Relaxed surfaces of Ca2ZnAs2 (Ibam)

Miller indices refer to the conventional cell with roughly a = 6.3 Å, b = 12.1 Å, c = 6.1 Å. A slab's termination, or an adsorbate's site, needn't be the most stable one. Unless it was free, the lattice is the bulk crystal's, which may come from another functional.

A (010) slab (12 As, 12 Ca and 6 Zn atoms), relaxed in r2SCAN:
30
Lattice="6.0866 0 0 0 6.3786 0 0 0 30.6072" pbc="T T F"
Ca 3.043 1.218 7.628
Ca 0 5.161 7.628
As 0 1.762 7.734
As 3.043 4.617 7.734
Zn 1.522 3.189 9.199
Zn 4.565 3.189 9.199
As 3.043 1.767 10.646
As 0 4.611 10.646
Ca 0 1.225 10.899
Ca 3.043 5.154 10.899
Ca 3.043 1.968 13.61
Ca 0 4.411 13.61
As 0 1.424 13.869
As 3.043 4.954 13.869
Zn 1.522 0 15.304
Zn 4.565 0 15.304
As 3.043 1.424 16.738
As 0 4.954 16.738
Ca 0 1.968 16.998
Ca 3.043 4.411 16.998
Ca 3.043 1.225 19.708
Ca 0 5.154 19.708
As 0 1.767 19.961
As 3.043 4.611 19.961
Zn 1.522 3.189 21.408
Zn 4.565 3.189 21.408
As 3.043 1.762 22.873
As 0 4.617 22.873
Ca 0 1.218 22.979
Ca 3.043 5.161 22.979

A (112) slab (16 As, 16 Ca and 8 Zn atoms), relaxed in r2SCAN:
40
Lattice="7.524 0 0 -0.3455 11.7415 0 0 0 25.1714" pbc="T T F"
As 6.554 9.481 7.551
Zn 5.336 11.4 7.869
Ca 3.42 3.861 7.99
As 5.625 5.495 8.142
Zn 4.83 7.794 8.221
Ca 1.511 10.92 8.591
Ca 0.381 7.1 8.756
As 4.302 1.23 8.859
Ca 6.88 3.223 9.572
As 2.946 8.591 9.611
As 1.809 4.677 10.177
Ca 5.544 9.938 10.547
As 0.464 0.433 10.768
Ca 4.55 5.982 10.936
Zn 5.595 1.095 11.151
Zn 1.818 6.995 11.22
Ca 2.767 2.147 11.472
As 6.935 7.669 11.701
Ca 1.729 9.877 12.202
As 5.565 3.392 12.266
As 4.214 11.36 12.906
Ca 0.526 4.875 12.969
As 2.844 7.083 13.471
Ca 7.357 0.863 13.7
Zn 4.529 1.915 14.02
Zn 0.436 7.757 13.951
Ca 5.229 8.769 14.235
As 2.136 2.578 14.403
Ca 4.235 4.814 14.624
As 0.446 10.074 14.995
As 6.833 6.161 15.561
Ca 2.899 11.529 15.599
As 5.822 1.78 16.312
Ca 1.873 7.652 16.416
Ca 0.744 3.832 16.58
Zn 4.948 6.958 16.95
As 4.154 9.257 17.03
Ca 6.358 10.891 17.181
Zn 4.443 3.352 17.303
As 3.225 5.27 17.62

A (101) slab (12 As, 12 Ca and 6 Zn atoms), relaxed in r2SCAN:
30
Lattice="7.524 0 0 -2.3583 7.1448 0 0 0 26.5439" pbc="T T F"
Zn 2.207 5.488 7.323
As 0.857 3.669 7.557
As 5.885 0.176 7.712
Ca -1.513 5.375 7.811
Ca 3.192 1.901 8.172
Ca -0.564 2.195 9.659
As 4.505 3.825 9.881
Zn 4.37 6.366 9.922
As 1.737 0.032 10.009
Ca 1.692 5.197 10.3
Ca 3.439 1.865 11.943
Zn 0.581 0.852 12.114
As 3.364 7.138 12.058
As 0.658 3.356 12.357
Ca 5.694 5.004 12.38
As 1.803 0.049 14.187
Ca 1.934 5.546 14.164
Zn 1.881 2.554 14.43
As 4.264 3.412 14.486
Ca 6.547 1.54 14.601
Ca -1.589 5.353 16.244
As 0.724 3.373 16.535
Zn 3.257 4.184 16.622
As 3.123 6.725 16.663
Ca 3.026 1.21 16.885
Ca 6.794 1.504 18.372
Ca 1.616 5.175 18.733
As 4.101 3.229 18.832
As -0.753 6.881 18.987
Zn 5.42 5.061 19.221

A (211) slab (16 As, 16 Ca and 8 Zn atoms), relaxed in r2SCAN:
40
Lattice="7.524 0 0 0.1036 11.4321 0 0 0 25.0879" pbc="T T F"
As 1.912 10.904 7.374
Zn 0.465 9.162 7.529
Ca 5.866 4.894 7.901
Zn 0.08 1.081 8.168
As 0.76 3.473 8.216
As 6.616 7.574 8.459
Ca 4.309 9.458 8.495
Ca 3.114 1.699 8.788
As 5.615 0.345 9.336
Ca 1.622 6.202 9.319
As 4.146 4.474 10.153
Zn 1.755 3.531 10.524
Ca 0.565 10.232 10.46
Ca 6.533 2.624 10.973
As 3.036 8.429 10.995
Ca 5.89 6.842 11.305
As 1.76 1.241 11.452
Zn 3.098 6.031 11.877
Ca 4.334 11.198 11.888
As 0.71 5.216 12.092
As 6.676 9.299 12.996
Ca 3.052 3.318 13.2
Zn 4.288 8.485 13.211
As 5.522 1.843 13.636
Ca 1.495 7.674 13.783
Ca 0.749 0.46 14.115
As 4.35 6.087 14.092
Ca 6.821 4.284 14.628
Zn 5.631 10.984 14.564
As 3.24 10.042 14.935
As 1.667 2.739 15.752
Ca 5.764 8.313 15.769
Ca 4.168 1.384 16.3
Ca 3.077 5.058 16.593
As 0.77 6.941 16.629
Zn 7.202 2.003 16.92
As 6.626 11.043 16.872
Ca 1.52 9.622 17.187
Zn 6.921 5.353 17.559
As 5.474 3.611 17.714
